Sr4Ca2P3At3 (C2/m)

This crystal was built from Sr2PAt (R-3m; itself a constructed crystal) by replacing 33.3% of the Sr by Ca in an ordered pattern.

How was it computed?
We optimised the atoms and lattice with plane-wave r2SCAN, keeping the symmetry. We then ran the hybrid HSE06 on the result. For comparison we relaxed it with PBEsol.

Computing times, on virtual CPUs of a shared AMD EPYC server
Method | k-points | One run
r2SCAN | 4×4×3 | 74 s on 2 CPUs
PBEsol | 4×4×3 | 90 s on 1 CPU
r2SCAN+D3(BJ) | 4×4×3 | 85 s on 1 CPU
HSE06 | 2×2×2 | 72 s on 2 CPUs
One run is the wall time to compute the 12-atom cell from scratch, at fixed geometry with those k-points, plus any analysis of its bands, orbitals and charges, which differs between methods.

The formation energy's elemental references include orthorhombic P. Spin-orbit coupling splits the 6p bands of At by 2 eV or more, so the gaps, masses and densities of states of a method without it are rough.

Where are the atoms?
data_Sr4Ca2P3At3
_symmetry_space_group_name_H-M 'C2/m'
_symmetry_Int_Tables_number 12
_cell_length_a 7.769
_cell_length_b 13.457
_cell_length_c 8.332
_cell_angle_alpha 90
_cell_angle_beta 108.45
_cell_angle_gamma 90
loop_
_atom_site_label
_atom_site_fract_x
_atom_site_fract_y
_atom_site_fract_z
P1 0 0.1616 0
P2 0 0.5 0
Sr1 0.2316 0.3321 0.1945
Ca1 0.2262 0 0.1693
At1 0 0.3407 0.5
At2 0 0 0.5

What is known of its stability?
At 0 K, r2SCAN finds no imaginary vibration at the zone centre. Its r2SCAN energy of mixing from Sr2PAt and Ca2PAt in the R-3m structure is +6 meV/atom.

What does the calculation predict?
Method | Band gap (eV) | Formation energy (eV/atom) | Volume per atom (Å³) | Mean static permittivity
r2SCAN | 2.07 | −1.666 | 34.43 | 11.5
HSE06 | 2.46 | n/a | n/a | n/a
PBEsol | 1.57 | −1.418 | 32.97 | 12.6

In r2SCAN the gap is indirect; the valence edge is mainly P p; the conduction edge is mainly Sr d and Ca d.